Relaxed structures: Pnnm Pd2B(110) on P63/mmc Mg(10-10)

3 cells of Pd2B(110) on 4 of Mg(10-10), with [001] along [1-210]; the film is strained by +0.3% and +0.2% in the plane and −0.1% along its normal. The learned potential PET-MAD placed the film on the substrate, for up to three pairs of terminations. DFT then relaxed up to 6 Å on each side of the interface, with the rest of the substrate held and the rest of the film rigid, and the same atoms of each slab alone.

The interface (24 B, 40 Mg and 48 Pd atoms), relaxed in r2SCAN+rVV10:
112
Lattice="3.1418 0 0 0 20.946 0 0 0 40.32" pbc="T T F"
Mg 3.138 3.925 7.239
Mg 3.138 9.161 7.239
Mg 3.138 14.398 7.239
Mg 3.138 19.634 7.239
Mg 1.567 1.307 8.002
Mg 1.567 6.543 8.002
Mg 1.567 11.78 8.002
Mg 1.567 17.016 8.002
Mg 1.568 3.926 9.929
Mg 1.568 9.163 9.929
Mg 1.568 14.399 9.929
Mg 1.568 19.636 9.929
Mg 3.14 1.31 10.781
Mg 3.14 6.546 10.781
Mg 3.14 11.783 10.781
Mg 3.14 17.019 10.781
Mg 0 3.927 12.635
Mg 0 9.164 12.635
Mg 0 14.4 12.635
Mg 0 19.637 12.635
Mg 1.571 1.309 13.542
Mg 1.571 6.546 13.542
Mg 1.571 11.782 13.542
Mg 1.571 17.019 13.542
Mg 1.571 14.228 15.138
Mg 1.571 4.138 15.265
Mg 3.14 19.343 15.63
Mg 1.571 9.053 15.836
Mg 0 11.716 16.035
Mg 0 1.834 16.353
Mg 0.001 16.315 16.483
Mg 0.001 6.431 16.709
Mg 1.571 20.753 17.9
Mg 1.573 13.442 17.98
Mg 1.572 4.229 18.344
Mg 1.572 18.004 18.487
Mg 0.002 10.515 18.73
Mg 1.573 7.84 19.041
Mg 0.001 1.776 19.47
Mg 0.002 15.568 19.506
Pd 0.002 5.783 19.959
Pd 0.001 19.741 19.997
Pd 0.002 12.801 20.111
Pd 1.573 10.509 21.044
Pd 1.573 3.552 21.146
Pd 1.573 17.491 21.209
B 1.573 5.691 21.412
B 0.002 9.165 21.41
B 1.572 19.63 21.433
Pd 1.572 0.835 21.547
B 1.573 12.618 21.522
Pd 1.573 14.775 21.646
Pd 1.573 7.827 21.691
B 0.002 2.213 21.76
B 0.002 16.16 21.784
Pd 0.002 5.67 22.817
Pd 0.002 19.663 22.832
Pd 0.002 12.588 22.902
Pd 0.003 9.794 23.492
Pd 0.003 3.03 23.61
Pd 0.003 17 23.631
Pd 1.573 0.668 24.547
Pd 1.573 7.601 24.619
Pd 1.573 14.612 24.601
B 0.002 6.24 24.9
B 1.574 9.724 24.906
B 0.002 13.224 24.928
B 0.002 20.244 24.899
B 1.574 2.76 24.976
B 1.574 16.731 24.986
Pd 1.573 4.886 25.293
Pd 1.573 11.838 25.256
Pd 1.573 18.884 25.291
Pd 0.003 2.518 26.319
Pd 0.003 9.499 26.319
Pd 0.003 16.482 26.319
Pd 0.001 6.75 27.003
Pd 0.001 13.732 27.003
Pd 0.001 20.713 27.003
Pd 1.574 4.406 28.073
Pd 1.574 11.388 28.073
Pd 1.574 18.37 28.073
B 0.001 3.03 28.374
B 1.571 6.521 28.387
B 0.001 10.012 28.374
B 1.571 13.503 28.387
B 0.001 16.994 28.374
B 1.571 20.485 28.387
Pd 1.572 1.657 28.716
Pd 1.572 8.639 28.716
Pd 1.572 15.62 28.716
Pd 0.001 6.312 29.776
Pd 0.001 13.294 29.776
Pd 0.001 20.276 29.776
Pd 0.002 3.519 30.406
Pd 0.002 10.501 30.406
Pd 0.002 17.483 30.406
Pd 1.572 1.153 31.569
Pd 1.572 8.135 31.569
Pd 1.572 15.117 31.569
B 1.572 3.291 31.832
B 1.572 10.273 31.832
B 1.572 17.255 31.832
B 3.139 6.804 31.896
B 3.139 13.786 31.896
B 3.139 20.768 31.896
Pd 1.569 5.437 32.123
Pd 1.569 12.419 32.123
Pd 1.569 19.401 32.123
Pd 0.001 3.124 33.111
Pd 0.001 10.106 33.111
Pd 0.001 17.088 33.111

The strained slab of Pnnm Pd2B(110) alone (24 B and 48 Pd atoms), relaxed in r2SCAN+rVV10:
72
Lattice="3.1418 0 0 0 20.946 0 0 0 25.92" pbc="T T F"
Pd 0.003 6.113 6.519
Pd 0.004 13.094 6.518
Pd 0.003 20.079 6.52
Pd 1.574 3.806 7.506
Pd 1.574 10.788 7.507
Pd 1.574 17.771 7.506
B 0.003 2.433 7.734
B 0.003 9.415 7.735
B 0.003 16.398 7.733
B 1.574 5.938 7.814
B 1.575 12.921 7.814
B 1.574 19.903 7.815
Pd 1.574 1.097 8.056
Pd 1.574 8.079 8.055
Pd 1.574 15.061 8.054
Pd 0.003 5.705 9.223
Pd 0.004 12.688 9.223
Pd 0.003 19.667 9.224
Pd 0.003 2.911 9.839
Pd 0.003 9.893 9.839
Pd 0.003 16.874 9.838
Pd 1.574 0.593 10.894
Pd 1.573 7.575 10.895
Pd 1.574 14.558 10.894
B 1.574 2.708 11.222
B 0.003 6.203 11.249
B 1.574 9.691 11.222
B 0.003 13.186 11.249
B 1.574 16.673 11.222
B 0.003 20.167 11.249
Pd 1.573 4.819 11.588
Pd 1.574 11.801 11.588
Pd 1.574 18.783 11.59
Pd 0.003 2.485 12.612
Pd 0.003 9.467 12.612
Pd 0.003 16.449 12.612
Pd 0.002 6.717 13.296
Pd 0.002 13.699 13.296
Pd 0.002 20.681 13.296
Pd 1.574 4.374 14.366
Pd 1.574 11.356 14.366
Pd 1.574 18.338 14.366
B 0.001 2.998 14.666
B 1.572 6.489 14.68
B 0.001 9.98 14.666
B 1.572 13.471 14.68
B 0.001 16.962 14.666
B 1.572 20.453 14.68
Pd 1.573 1.624 15.008
Pd 1.573 8.606 15.008
Pd 1.573 15.588 15.008
Pd 0.001 6.28 16.068
Pd 0.001 13.262 16.068
Pd 0.001 20.244 16.068
Pd 0.002 3.487 16.699
Pd 0.002 10.469 16.699
Pd 0.002 17.451 16.699
Pd 1.573 1.12 17.862
Pd 1.573 8.102 17.862
Pd 1.573 15.084 17.862
B 1.573 3.258 18.124
B 1.573 10.24 18.124
B 1.573 17.222 18.124
B 3.14 6.771 18.188
B 3.14 13.753 18.188
B 3.14 20.735 18.188
Pd 1.57 5.405 18.416
Pd 1.57 12.387 18.416
Pd 1.57 19.369 18.416
Pd 0.001 3.091 19.404
Pd 0.001 10.073 19.404
Pd 0.001 17.055 19.404
